Relaxed surfaces of Cs3Pt2Hg7 (I4/mmm)

Miller indices refer to the conventional cell with roughly a = 5.3 Å, c = 29.1 Å. A slab's termination, or an adsorbate's site, needn't be the most stable one. Unless it was free, the lattice is the bulk crystal's, which may come from another functional.

A (215) slab (15 Cs, 35 Hg and 10 Pt atoms), relaxed in r2SCAN+rVV10 with the first 20 atoms held:
60
Lattice="11.9106 0 0 -5.9553 15.7845 0 0 0 27.3189" pbc="T T F"
Pt -1.191 3.827 11.676
Hg 4.764 3.85 11.667
Cs 2.382 6.782 11.758
Hg -2.382 11.249 12.511
Hg -4.764 14.181 12.602
Hg 10.72 1.348 12.686
Hg 8.337 4.299 12.77
Hg 5.955 7.232 12.861
Cs 1.191 11.699 13.613
Hg -1.191 14.631 13.705
Pt 4.764 14.654 13.696
Cs 2.382 1.798 13.789
Hg 0 4.749 13.873
Pt 5.955 4.725 13.882
Cs -2.382 7.681 13.964
Hg 4.764 12.148 14.717
Hg 2.382 15.08 14.808
Hg 5.955 2.247 14.892
Hg 3.573 5.198 14.976
Hg 1.191 8.131 15.067
Hg 1.574 15.392 8.11
Hg 3.133 5.108 8.34
Hg 5.886 1.987 8.441
Hg 4.967 12.616 8.584
Cs 11.585 0.374 8.994
Cs -1.078 10.129 9.082
Cs 6.748 5.741 9.333
Pt 2.407 13.112 9.294
Hg -4.032 12.992 9.427
Pt 3.583 2.755 9.625
Hg 9.119 3.036 9.565
Hg 3.357 0.126 9.893
Hg 2.499 10.56 10.212
Hg -0.048 13.379 10.26
Hg -1.433 6.286 10.532
Hg 1.177 3.378 10.551
Pt -2.382 13.735 11.463
Hg 3.678 13.656 11.524
Cs 7.072 0.804 11.633
Cs 6.024 10.727 11.617
Hg 11.568 0.118 15.82
Pt 0.021 15.55 15.897
Hg 6.868 5.978 15.988
Pt 1.238 5.625 16.089
Cs -3.648 13.36 16.063
Cs 9.591 3.245 16.396
Cs 4.558 8.721 16.475
Hg 8.14 9.77 16.661
Hg 0.252 13.125 17.064
Hg 3.879 0.622 17.33
Hg -0.928 6.504 17.309
Pt 8.516 7.277 17.504
Pt 1.296 0.863 17.665
Hg 1.436 3.497 17.708
Hg 7.022 1.094 18.057
Cs 3.749 14.346 18.375
Hg 2.096 6.763 18.462
Cs 4.959 4.208 18.568
Cs -0.593 9.729 18.798
Hg -4.471 14.728 19.545

A (323) slab (24 Cs, 56 Hg and 16 Pt atoms), relaxed in r2SCAN+rVV10 with the first 35 atoms held:
96
Lattice="16.8705 0 0 -7.6207 16.8311 0 0 0 27.9888" pbc="T T F"
Cs 4.204 9.489 11.842
Hg 7.187 3.636 11.918
Hg -1.08 5.65 12.167
Pt 3.567 14.054 12.171
Hg -5.7 16.619 12.247
Cs 10.525 1.801 12.496
Cs 8.868 6.927 12.648
Hg 5.886 12.78 12.572
Hg 0.602 8.941 12.897
Hg 3.602 3.078 12.977
Pt 8.205 11.505 12.973
Hg 12.206 5.092 13.226
Cs 7.568 16.07 13.302
Hg 10.55 10.216 13.379
Pt 14.552 3.803 13.631
Hg 2.284 12.231 13.628
Hg 5.284 6.368 13.707
Hg 0 2.529 14.033
Cs -2.982 8.382 13.956
Cs -4.639 13.507 14.109
Pt 2.319 1.254 14.434
Hg 6.966 9.658 14.438
Hg 3.966 15.521 14.358
Hg -1.301 11.672 14.686
Cs 1.682 5.819 14.763
Hg -2.957 16.796 14.839
Hg 13.268 1.98 15.088
Pt 1.045 10.383 15.092
Hg 8.648 12.948 15.168
Cs 0.382 14.962 15.417
Hg 3.364 9.109 15.493
Cs 6.345 3.256 15.57
Hg -1.92 5.27 15.819
Pt 5.682 7.834 15.894
Hg -6.541 16.238 15.898
Hg 7.664 9.446 7.713
Cs 8.636 4.453 8.404
Hg 0.379 6.085 8.394
Cs 13.893 4.61 8.495
Hg 8.435 16.209 8.686
Hg 11.514 1.741 8.827
Cs 6.46 13.095 8.792
Hg 2.783 0.449 8.991
Cs 11.102 10.574 9.299
Pt 13.978 0.796 9.48
Pt 8.847 7.731 9.529
Hg 4.093 3.144 9.614
Hg 1.423 9.613 9.579
Hg 6.36 6.74 10.135
Hg 11.416 6.965 10.074
Pt -6.359 15.309 10.055
Hg -2.528 8.088 10.238
Hg 2.73 12.313 10.236
Cs 0.432 2.719 10.297
Hg -4.113 13.889 10.377
Pt 0.111 7.533 10.71
Hg 4.728 15.9 10.655
Hg 2.455 6.159 10.944
Hg 7.79 9.861 10.866
Cs -0.902 11.914 11.009
Cs 5.604 0.258 11.276
Hg 9.386 13.311 11.393
Hg 13.854 2.473 11.477
Pt 4.814 4.967 11.487
Hg 1.173 15.196 11.651
Hg 9.759 1.398 16.22
Cs 4.94 12.564 16.217
Hg 8.065 6.676 16.425
Pt 12.109 0.061 16.59
Hg 2.989 2.632 16.571
Hg -0.19 8.597 16.657
Cs 11.273 4.818 16.789
Cs 10.099 9.969 17.045
Hg 6.844 15.725 17.143
Hg 1.404 11.989 17.273
Hg 4.555 5.946 17.384
Pt 9.166 14.341 17.363
Cs -0.47 2.295 17.749
Hg -3.522 8.052 17.697
Hg 6.435 9.652 17.777
Hg -5.061 13.886 17.813
Hg -2.195 15.021 17.906
Pt -1.298 6.601 18.012
Hg 2.842 15.208 17.951
Hg 7.774 12.291 18.439
Pt 0.345 14.194 18.441
Hg 12.778 1.913 18.457
Pt 2.836 4.311 18.573
Cs -1.93 11.434 18.666
Hg 14.086 4.604 19.072
Cs 2.7 8.608 19.117
Hg 5.296 3.358 19.236
Hg 0.691 5.581 19.435
Cs 2.94 0.505 19.558
Cs 8.134 0.645 19.62
Hg 8.903 15.752 19.708

A (312) slab (21 Cs, 49 Hg and 14 Pt atoms), relaxed in r2SCAN+rVV10 with the first 32 atoms held:
84
Lattice="15.0954 0 0 -3.7591 16.4194 0 0 0 28.5346" pbc="T T F"
Hg 1.207 4.596 12.067
Hg -0.673 12.806 12.067
Pt 9.684 9.129 12.288
Cs 14.156 1.513 12.594
Hg 12.276 9.723 12.594
Pt -0.228 10.316 12.9
Hg 10.13 6.639 13.121
Hg 8.25 14.849 13.121
Cs 4.272 2.706 13.21
Hg 2.393 10.916 13.21
Hg 8.003 3.56 13.651
Hg 0.267 7.837 13.74
Cs 6.124 11.77 13.651
Hg -1.613 16.047 13.74
Pt 10.624 4.16 13.961
Hg 13.216 4.754 14.267
Cs 11.336 12.963 14.267
Pt 0.712 5.347 14.574
Hg 11.07 1.67 14.795
Hg 9.19 9.88 14.795
Hg 3.333 5.947 14.883
Cs 1.453 14.157 14.883
Cs 7.064 6.801 15.325
Hg 5.184 15.011 15.324
Hg 1.207 2.868 15.413
Hg -0.673 11.078 15.413
Pt 7.805 15.611 15.634
Cs 12.276 7.995 15.941
Hg 10.396 16.204 15.941
Pt 1.652 0.378 16.247
Hg 10.13 4.911 16.468
Hg 8.25 13.121 16.468
Cs 5.124 1.296 8.128
Hg 9.153 2.112 8.534
Hg 14.297 2.631 8.56
Hg -0.515 14.465 8.697
Hg 1.126 6.429 9.129
Cs 12.195 11.492 9.189
Pt 11.736 2.512 9.282
Hg 8.619 16.387 9.478
Pt 1.387 3.766 9.584
Hg 3.989 4.436 9.823
Hg 10.287 8.318 9.758
Cs 2.372 12.41 9.838
Cs 7.931 5.366 10.098
Hg 1.998 1.271 10.236
Hg 6.317 13.177 10.168
Cs 12.987 5.811 10.468
Hg 0.148 9.047 10.516
Hg 11.392 14.807 10.596
Pt 8.833 14.053 10.684
Pt -1.137 15.293 11.221
Hg 9.155 11.555 11.392
Hg 1.506 15.815 11.44
Hg 10.643 3.303 11.49
Cs 9.104 0.092 11.679
Cs 3.423 7.703 11.671
Hg 7.083 8.549 11.922
Hg 4.253 0.958 16.612
Cs 7.913 1.805 16.863
Cs 2.232 9.415 16.856
Hg 0.694 6.204 17.044
Hg 6.071 10.112 17.094
Hg -1.578 14.372 17.143
Pt 8.714 10.634 17.314
Hg 11.281 11.12 17.939
Pt -1.256 11.874 17.85
Hg 11.189 0.461 18.019
Cs 13.444 3.697 18.066
Hg 9.338 8.237 18.299
Cs 3.405 4.141 18.437
Hg 1.26 12.75 18.366
Hg 7.348 5.071 18.711
Cs 5.205 13.516 18.697
Hg 1.049 1.189 18.776
Pt 9.95 5.742 18.951
Hg -1.042 9.54 19.056
Pt -0.4 6.996 19.252
Cs 10.477 14.434 19.345
Hg 10.21 3.078 19.405
Hg 8.092 11.461 19.837
Hg 12.135 6.876 19.974
Hg 2.184 7.395 20.001
Cs 6.212 8.211 20.406

A (116) slab (12 Cs, 28 Hg and 8 Pt atoms), relaxed in r2SCAN+rVV10 with the first 26 atoms held:
48
Lattice="7.5329 0 0 0 18.4759 0 0 0 31.904" pbc="T T F"
Pt 0 0.234 12.825
Pt 3.766 6.773 13.119
Hg 3.766 14.265 14.15
Cs 0 14.266 14.15
Hg 1.883 17.538 14.3
Hg 5.65 17.538 14.3
Hg 0 2.352 14.462
Cs 3.766 2.352 14.462
Hg 1.883 5.641 14.624
Hg 5.65 5.641 14.624
Cs 0 8.913 14.774
Hg 3.766 8.914 14.774
Pt 3.766 16.407 15.805
Pt 0 4.469 16.099
Hg 0 11.962 17.13
Cs 3.766 11.962 17.13
Hg 1.883 15.235 17.28
Hg 5.65 15.235 17.28
Cs 0 0.048 17.442
Hg 3.766 0.048 17.442
Hg 1.883 3.337 17.604
Hg 5.65 3.337 17.604
Hg 0 6.61 17.754
Cs 3.766 6.61 17.754
Pt 0 14.103 18.785
Pt 3.766 2.166 19.079
Cs 1.596 0.467 7.664
Hg 3.538 4.094 7.917
Hg 5.432 1.049 8.344
Cs 7.443 4.64 9.636
Pt 3.774 2.436 10.023
Hg 0.336 16.867 10.84
Cs 4.056 16.996 11.117
Hg 1.656 1.524 11.235
Hg 3.64 4.76 11.344
Hg 5.929 1.749 11.376
Hg 1.472 7.325 11.826
Hg 6.051 7.351 11.832
Hg 6.148 12.288 20.234
Hg 2.14 0.643 20.523
Cs 4.446 15.831 20.592
Hg 5.453 1.061 20.781
Cs 0.259 3.898 20.824
Hg 4.033 4.298 20.76
Hg 0.729 15.61 20.84
Pt 7.462 18.052 21.542
Hg 2.014 17.527 23.237
Cs 5.752 18.148 24.366

A (321) slab (24 Cs, 56 Hg and 16 Pt atoms), relaxed in r2SCAN+rVV10 with the first 35 atoms held:
96
Lattice="15.0954 0 0 -4.6989 18.6216 0 0 0 28.4563" pbc="T T F"
Hg 0.267 9.209 12.151
Pt -2.107 18.514 12.15
Hg 5.213 0.554 12.287
Cs 8.944 1.495 12.481
Hg 9.19 11.461 12.616
Cs 14.156 2.81 12.753
Hg -0.673 12.781 12.889
Cs 4.272 4.125 13.024
Hg 8.003 5.067 13.219
Pt 10.624 5.728 13.355
Hg 8.25 15.033 13.354
Hg 13.216 6.382 13.49
Pt 0.712 7.036 13.625
Hg -1.613 16.353 13.627
Hg 3.333 7.697 13.762
Cs 7.064 8.639 13.957
Hg 7.31 18.605 14.092
Cs 12.276 9.954 14.228
Hg 2.146 1.303 14.364
Cs 2.392 11.269 14.5
Hg 6.124 12.211 14.694
Hg 11.07 3.555 14.83
Pt 8.745 12.872 14.831
Hg 11.336 13.526 14.966
Hg 1.207 4.875 15.102
Pt -1.167 14.18 15.101
Hg 1.453 14.841 15.238
Cs 5.185 15.783 15.432
Hg 10.13 7.127 15.567
Cs 10.396 17.098 15.704
Hg 0.267 8.447 15.84
Cs 0.513 18.413 15.975
Hg 8.943 0.733 16.17
Pt 11.564 1.394 16.306
Hg 9.19 10.699 16.305
Hg 10.228 8.498 8.259
Cs 5.168 1.187 8.563
Hg 14.295 2.802 8.575
Hg 9.135 2.188 8.813
Pt 11.719 2.935 9.198
Hg 3.95 4.728 9.287
Cs 7.844 5.776 9.287
Hg 8.974 12.422 9.273
Pt 1.326 4.14 9.426
Cs 13.33 6.436 9.374
Hg -0.663 13.733 9.495
Cs 3.101 8.543 9.704
Hg 8.286 15.345 9.906
Hg 12.298 10.358 10.106
Hg -1.464 16.756 10.138
Hg 12.181 0.575 10.233
Hg 6.998 9.362 10.261
Pt 9.63 10.059 10.419
Hg 2.018 1.861 10.499
Pt -0.405 11.323 10.719
Hg 2.184 12.02 10.797
Hg 10.724 4.372 11.11
Cs 5.871 12.887 11.089
Cs 11.39 14.105 11.314
Hg 1.38 5.811 11.411
Cs 1.604 15.634 11.669
Hg 5.231 16.582 11.67
Hg 10.444 17.796 11.732
Hg 10.173 7.85 11.804
Pt 7.851 17.175 11.881
Hg 14.128 2.127 16.489
Pt 1.644 2.718 16.588
Hg -0.551 12.089 16.625
Hg 4.243 3.439 16.788
Cs 7.957 4.28 16.922
Cs 13.195 5.708 17.101
Hg 8.013 14.075 17.05
Hg -1.751 15.649 17.25
Cs 3.729 7.293 17.395
Hg 7.579 8.007 17.625
Pt 10.204 8.698 17.703
Hg 6.988 17.887 17.899
Hg 2.067 0.483 17.964
Pt 0.285 9.974 18.024
Hg 12.722 9.372 18.189
Hg 2.676 11.261 18.225
Hg 4.217 13.905 18.43
Hg 11.074 3.035 18.471
Hg 1.258 4.601 18.503
Pt 6.441 15.399 18.726
Cs 11.294 12.858 18.779
Hg 10.295 6.303 19.027
Pt -3.489 16.763 18.955
Hg 0.623 7.5 19.087
Cs 6.661 11.341 19.093
Hg 9.052 16.034 19.259
Cs 0.661 13.979 19.587
Cs 3.74 17.702 19.63
Hg -0.831 17.351 19.723
Cs 14.299 1.07 20.079
Hg -0.652 10.723 20.507

A (112) slab (9 Cs, 21 Hg and 6 Pt atoms), relaxed in r2SCAN+rVV10 with the first 12 atoms held:
36
Lattice="7.5329 0 0 0 15.0954 0 0 0 28.6702" pbc="T T F"
Hg 0 7.063 12.992
Cs 3.766 7.064 12.992
Hg 1.883 0.267 13.186
Hg 5.65 0.267 13.186
Pt 0 9.684 13.667
Hg 0 12.276 14.335
Cs 3.766 12.276 14.335
Pt 0 14.868 15.003
Hg 1.883 9.19 15.485
Hg 5.65 9.19 15.485
Hg 0 2.393 15.678
Cs 3.766 2.392 15.678
Hg 1.481 10.984 8.652
Hg 6.049 11.06 8.66
Hg 4.966 1.736 9.273
Cs 7.395 7.743 9.32
Hg 3.63 8.01 9.374
Pt 3.77 10.643 10.027
Cs 0.153 14.019 10.24
Hg 3.908 13.301 10.321
Pt 3.76 0.635 11.406
Hg 1.838 10.133 11.801
Hg 5.681 10.209 11.839
Cs 0.012 3.263 11.909
Hg 3.752 3.271 12.073
Hg 3.728 6.724 16.771
Cs 7.478 6.147 16.861
Hg 1.748 14.298 16.906
Hg 5.852 14.638 17.01
Pt 3.777 9.39 17.297
Cs 6.784 11.242 18.269
Pt 3.808 13.993 18.529
Hg 2.956 11.471 18.712
Hg 4.555 1.443 19.3
Cs 0.973 0.143 20.381
Hg 5.108 13.608 20.877

A (112) slab (15 Cs, 35 Hg and 10 Pt atoms), relaxed in r2SCAN+rVV10 with the first 12 atoms held:
60
Lattice="7.5329 0 0 0 15.0954 0 0 0 35.9649" pbc="T T F"
Cs 0 6.124 16.64
Hg 3.766 6.124 16.639
Hg 1.883 14.422 16.833
Hg 5.65 14.422 16.833
Pt 3.766 8.745 17.315
Cs 0 11.336 17.982
Hg 3.766 11.336 17.982
Pt 3.766 13.928 18.65
Hg 1.883 8.25 19.132
Hg 5.65 8.25 19.132
Cs 0 1.453 19.325
Hg 3.766 1.453 19.326
Hg 1.398 10.527 8.616
Hg 5.984 10.846 8.621
Cs 6.233 7.296 9.106
Hg 5.3 1.266 9.454
Hg 2.488 7.756 9.726
Pt 3.731 10.255 9.99
Hg 4.081 12.934 10.294
Cs 0.356 13.611 10.405
Pt 3.756 0.237 11.446
Cs 0.284 3.392 11.627
Hg 5.668 9.995 11.82
Hg 1.841 10.061 11.868
Hg 3.999 2.938 12.007
Hg 7.468 7.12 12.787
Hg 5.809 0.317 13.112
Cs 3.718 6.899 13.08
Hg 1.819 0.402 13.215
Pt 7.519 9.691 13.704
Cs 3.768 12.379 14.137
Hg 7.516 12.318 14.263
Pt 0.006 14.9 15.045
Hg 0.105 2.48 15.518
Hg 1.891 9.213 15.492
Hg 5.62 9.197 15.48
Cs 3.872 2.383 15.684
Cs 3.62 5.162 20.246
Hg 7.404 5.083 20.409
Hg 1.919 13.462 20.473
Hg 5.61 13.465 20.485
Pt 7.522 7.749 20.917
Hg 0.069 10.334 21.675
Cs 3.856 10.318 21.973
Pt 0.004 12.964 22.221
Hg 5.652 7.07 22.665
Hg 1.738 7.303 22.848
Hg 7.482 0.467 23.036
Cs 3.698 0.541 23.112
Hg 3.644 4.675 24.012
Hg 1.74 12.439 24.141
Cs 7.405 4.163 24.263
Hg 5.876 12.689 24.253
Pt 3.792 7.348 24.493
Cs 6.759 9.217 25.469
Pt 3.801 11.997 25.732
Hg 2.946 9.462 25.871
Hg 4.636 14.492 26.61
Cs 0.958 13.167 27.64
Hg 5.04 11.529 28.1

A (211) slab (15 Cs, 35 Hg and 10 Pt atoms), relaxed in r2SCAN+rVV10 with the first 21 atoms held:
60
Lattice="11.9106 0 0 3.5732 14.6664 0 0 0 28.0319" pbc="T T F"
Hg 8.337 12.264 11.971
Pt 14.293 12.289 11.969
Hg 2.382 9.591 12.189
Cs 2.382 5.751 12.501
Hg 8.337 3.08 12.719
Cs 2.382 0.387 12.939
Hg 11.911 12.361 13.158
Cs 5.955 9.689 13.376
Hg 5.955 5.849 13.689
Pt 5.955 3.151 13.908
Hg 11.911 3.176 13.906
Hg 5.955 0.484 14.126
Hg 3.573 12.457 14.345
Pt 9.529 12.483 14.343
Hg 9.529 9.785 14.563
Cs 9.529 5.945 14.876
Hg 3.573 3.273 15.093
Cs 9.529 0.58 15.313
Hg 7.146 12.554 15.532
Cs 13.102 9.883 15.75
Hg 13.102 6.042 16.063
Cs 0.04 0.014 8.204
Hg 7.151 14.475 8.429
Cs 3.475 9.154 8.702
Hg 9.731 11.946 8.808
Hg 3.451 4.958 8.966
Hg 9.512 2.722 9.085
Pt 3.537 2.262 9.417
Pt 7.153 12.103 9.619
Hg 7.072 9.43 9.729
Hg 12.715 12.148 9.732
Cs 7.111 5.468 9.934
Hg 1.146 2.923 10.306
Cs 6.776 0.472 10.35
Hg 4.734 12.119 10.702
Cs 10.69 9.365 11.13
Hg 10.718 5.601 11.257
Pt 10.705 2.915 11.547
Hg 10.477 0.254 11.636
Hg 4.674 3.155 11.601
Pt 1.198 3.374 16.311
Hg 7.063 3.557 16.259
Hg 10.681 12.298 16.688
Pt 4.782 12.776 16.683
Hg 1.407 0.77 16.871
Hg 4.781 10.095 16.936
Cs 4.727 6.361 17.139
Hg 10.759 3.311 17.55
Cs 5.334 0.491 18.017
Hg 14.432 12.928 18.055
Hg 2.868 3.503 18.467
Hg 8.314 6.1 18.481
Cs 8.316 10.109 18.456
Pt 8.321 3.406 18.563
Pt 11.927 13.145 18.802
Hg 5.986 13.008 19.143
Hg 12.046 10.458 19.314
Hg 5.786 3.742 19.449
Hg 8.916 0.98 19.482
Cs 11.91 6.065 19.662

A (314) slab (21 Cs, 49 Hg and 14 Pt atoms), relaxed in r2SCAN+rVV10 with the first 36 atoms held:
84
Lattice="15.0954 0 0 1.8796 16.739 0 0 0 29.0832" pbc="T T F"
Pt 10.624 0.502 12.299
Hg 4.273 4.605 12.468
Cs 5.212 12.975 12.467
Hg 1.207 2.407 12.686
Hg 2.146 10.777 12.686
Hg 13.216 0.211 12.9
Cs 14.156 8.581 12.9
Hg 11.07 6.385 13.114
Hg 12.009 14.754 13.114
Cs 8.004 4.186 13.333
Hg 8.943 12.556 13.333
Pt 2.592 16.659 13.501
Pt 11.564 12.262 13.941
Cs 4.272 7.995 14.109
Hg 5.213 16.365 14.109
Hg 1.207 5.797 14.328
Hg 2.146 14.167 14.328
Cs 13.216 3.601 14.542
Hg 14.156 11.971 14.542
Hg 10.13 1.405 14.756
Hg 11.07 9.775 14.756
Hg 8.003 7.576 14.974
Cs 8.944 15.946 14.974
Pt 1.652 11.68 15.143
Pt 10.624 7.282 15.582
Cs 3.332 3.016 15.75
Hg 4.273 11.385 15.75
Hg 0.267 0.818 15.969
Hg 1.207 9.187 15.969
Hg 13.216 6.991 16.183
Cs 14.156 15.361 16.183
Hg 10.13 4.795 16.397
Hg 11.07 13.165 16.397
Hg 7.063 2.597 16.616
Cs 8.004 10.966 16.616
Pt 15.807 6.7 16.784
Hg 13.177 12.174 7.439
Hg 10.522 10.352 8.267
Hg 15.425 9.214 8.854
Cs 5.202 6.405 8.997
Hg 2.251 4.014 9.314
Cs 14.042 2.065 9.428
Pt 13.03 10.26 9.388
Hg 12.424 7.677 9.603
Cs 10.566 14.027 9.629
Hg 9.007 5.616 9.961
Hg 13.586 16.03 10.105
Cs 15.635 12.854 10.199
Pt 2.509 9.735 10.331
Pt 11.594 5.418 10.707
Hg 2.026 7.196 10.727
Cs 4.181 1.222 10.821
Hg 5.15 9.658 10.81
Hg 2.939 15.783 10.943
Hg 14.235 5.314 11.013
Hg 10.984 2.958 11.384
Cs 9.144 9.126 11.475
Hg 12.172 11.454 11.531
Hg 8.027 0.623 11.553
Pt 1.645 4.852 11.859
Pt 9.691 2.35 17.225
Hg 3.309 6.579 17.53
Hg 16.139 12.487 17.552
Cs 4.072 14.815 17.608
Hg 15.448 4.244 17.699
Hg 12.197 1.888 18.071
Hg 10.277 8.158 18.14
Cs 7.155 5.98 18.262
Hg 8.066 14.283 18.274
Hg 9.31 0.006 18.356
Pt 14.838 1.784 18.376
Pt 10.707 14.206 18.752
Cs 12.676 11.087 18.884
Hg 14.725 7.911 18.979
Hg 2.329 1.586 19.122
Cs 2.649 9.914 19.454
Hg 15.887 16.264 19.48
Cs 12.39 5.137 19.655
Pt 15.281 13.681 19.695
Hg 9.086 3.188 19.769
Cs 6.134 0.797 20.086
Hg 12.886 14.727 20.229
Hg 2.694 13.589 20.816
Hg 15.134 11.767 21.644

A (325) slab (24 Cs, 56 Hg and 16 Pt atoms), relaxed in r2SCAN+rVV10 with the first 35 atoms held:
96
Lattice="15.0954 0 0 0.9398 19.1823 0 0 0 28.0665" pbc="T T F"
Hg 11.07 0.937 11.939
Hg 8.943 14.353 11.998
Cs 4.272 2.749 12.487
Pt 1.652 6.575 12.54
Hg 2.146 16.165 12.547
Cs 14.156 10.4 12.601
Hg 11.07 4.635 12.655
Pt 11.564 14.225 12.661
Cs 8.944 18.051 12.715
Hg 4.273 6.447 13.203
Hg 1.207 0.68 13.263
Hg 14.156 14.098 13.317
Hg 8.003 2.566 13.431
Hg 11.07 8.332 13.371
Cs 4.272 10.144 13.919
Hg 1.207 4.378 13.979
Pt 1.652 13.971 13.973
Cs 14.156 17.795 14.033
Pt 10.624 2.438 14.094
Cs 8.004 6.264 14.147
Hg 11.07 12.03 14.088
Hg 4.273 13.842 14.636
Hg 13.216 2.311 14.749
Hg 1.207 8.076 14.695
Hg 11.07 15.728 14.804
Hg 8.003 9.962 14.863
Pt 0.712 2.184 15.405
Hg 1.207 11.774 15.411
Cs 4.272 17.54 15.352
Hg 10.13 0.243 15.52
Cs 13.216 6.009 15.466
Pt 10.624 9.833 15.526
Cs 8.004 13.659 15.58
Hg 3.333 2.055 16.068
Hg 1.207 15.471 16.127
Cs 6.041 18.635 8.25
Hg 2.681 13.458 8.696
Hg 11.779 1.902 8.8
Hg 4.423 3.379 8.987
Hg 14.676 10.252 8.969
Hg 2.801 16.393 9.245
Hg 9.989 18.697 9.164
Hg 11.769 4.879 9.37
Cs 5.03 7.317 9.392
Cs 14.433 14.439 9.42
Hg 2.307 1.408 9.686
Pt 2.072 11.024 9.679
Cs 8.468 3.261 9.807
Pt 12.602 18.61 9.875
Hg 12.072 9.2 9.962
Hg 15.232 18.26 10.01
Hg 4.718 10.935 10.215
Hg 2.308 4.986 10.438
Hg 8.931 6.936 10.501
Hg 11.715 12.246 10.747
Hg 1.94 8.714 10.978
Pt 2.604 18.374 11.087
Cs 14.304 2.895 11.156
Pt 11.543 6.843 11.221
Cs 5.292 14.535 11.153
Hg 11.948 16.393 11.17
Cs 8.582 10.561 11.255
Hg 14.21 6.693 11.605
Hg 2.148 12.529 11.838
Hg 5.21 18.239 11.826
Hg 9.787 3.786 16.198
Hg 13.244 9.779 16.218
Hg 8.033 17.453 16.283
Cs 3.312 5.936 16.903
Pt 0.804 9.573 16.853
Hg 0.324 0.09 16.98
Hg 9.694 7.834 16.982
Cs 13.144 13.611 17.048
Pt 10.651 17.191 16.979
Cs 6.94 1.997 17.54
Hg 0.222 3.835 17.451
Hg 3.287 10.456 17.551
Hg 9.904 11.404 17.62
Pt 8.538 5.581 17.695
Hg 5.38 12.695 17.849
Pt 15.539 17.012 18.077
Hg 15.243 7.348 18.174
Hg 9.84 14.94 18.305
Hg 12.931 17.221 18.392
Cs 12.363 1.762 18.579
Pt 7.969 12.983 18.633
Hg 10.958 5.301 18.73
Pt 13.585 5.369 18.737
Cs 6.891 9.474 18.803
Hg 3.005 17.38 18.92
Hg 15.007 10.913 19.04
Hg 6.282 5.616 19.084
Cs 2.036 13.854 19.286
Hg 9.942 18.513 19.274
Cs 12.145 8.649 19.714
Cs 6.685 16.117 19.681

A (217) slab (18 Cs, 42 Hg and 12 Pt atoms), relaxed in r2SCAN+rVV10 with the first 29 atoms held:
72
Lattice="11.9106 0 0 1.1911 16.8285 0 0 0 29.9906" pbc="T T F"
Cs 10.72 15.694 12.489
Hg 5.955 8.248 12.622
Hg 8.337 5.311 12.926
Hg 10.72 2.374 13.23
Cs 7.146 11.756 13.363
Hg 2.382 16.283 13.524
Pt 3.573 8.816 13.669
Hg 9.529 8.838 13.657
Cs 11.911 5.901 13.961
Hg 2.382 2.964 14.265
Pt 8.337 2.986 14.252
Hg 10.72 12.347 14.398
Cs 4.764 0.046 14.558
Hg 1.191 9.428 14.691
Hg 3.573 6.491 14.995
Hg 5.955 3.554 15.299
Cs 2.382 12.936 15.433
Hg 8.337 0.635 15.593
Hg 4.764 10.018 15.726
Pt 10.72 9.996 15.739
Cs 7.146 7.081 16.03
Hg 9.529 4.144 16.334
Pt 3.573 4.166 16.321
Hg 5.955 13.527 16.467
Cs 11.911 1.226 16.627
Hg 8.337 10.608 16.761
Hg 10.72 7.671 17.065
Hg 1.191 4.734 17.368
Cs 9.529 14.117 17.502
Hg 0.962 8.457 8.191
Hg 5.36 3.107 8.787
Hg 3.757 5.691 8.809
Cs 4.513 9.419 8.993
Cs 9.298 3.936 9.272
Hg 8.53 0.398 9.353
Hg 6.665 6.55 9.713
Pt 1.282 6.277 9.773
Pt 5.977 0.815 10.107
Hg 11.445 0.858 10.21
Hg 8.043 9.925 10.174
Hg 1.046 3.704 10.293
Cs 3.616 14.789 10.254
Hg 10.752 6.996 10.56
Hg 3.535 1.269 11.014
Cs 11.665 10.538 11.18
Hg 7.157 15.233 11.333
Pt 8.36 7.623 11.586
Hg 2.347 7.849 11.561
Cs 4.59 4.669 12.04
Hg 7.241 1.877 12.145
Pt 1.197 1.786 12.17
Hg 3.43 11.127 12.221
Hg 11.827 11.224 17.733
Pt 5.977 11.17 17.8
Hg 3.897 1.95 17.862
Hg 4.662 5.276 18.39
Pt 10.728 5.34 18.384
Cs 2.703 8.57 18.375
Hg 1.243 14.753 18.52
Cs 7.551 3.173 19.248
Hg 3.854 11.954 19.168
Hg 6.585 9.261 19.594
Pt 1.308 12.319 19.607
Hg 8.757 6.65 19.675
Cs 4.729 15.428 19.771
Hg 7.207 12.488 19.896
Hg 11.69 3.303 19.951
Pt 6.126 6.684 19.977
Hg 11.9 6.924 20.309
Cs 10.246 10.304 20.862
Cs 3.027 5.274 21.597
Hg 6.819 5.705 22.395
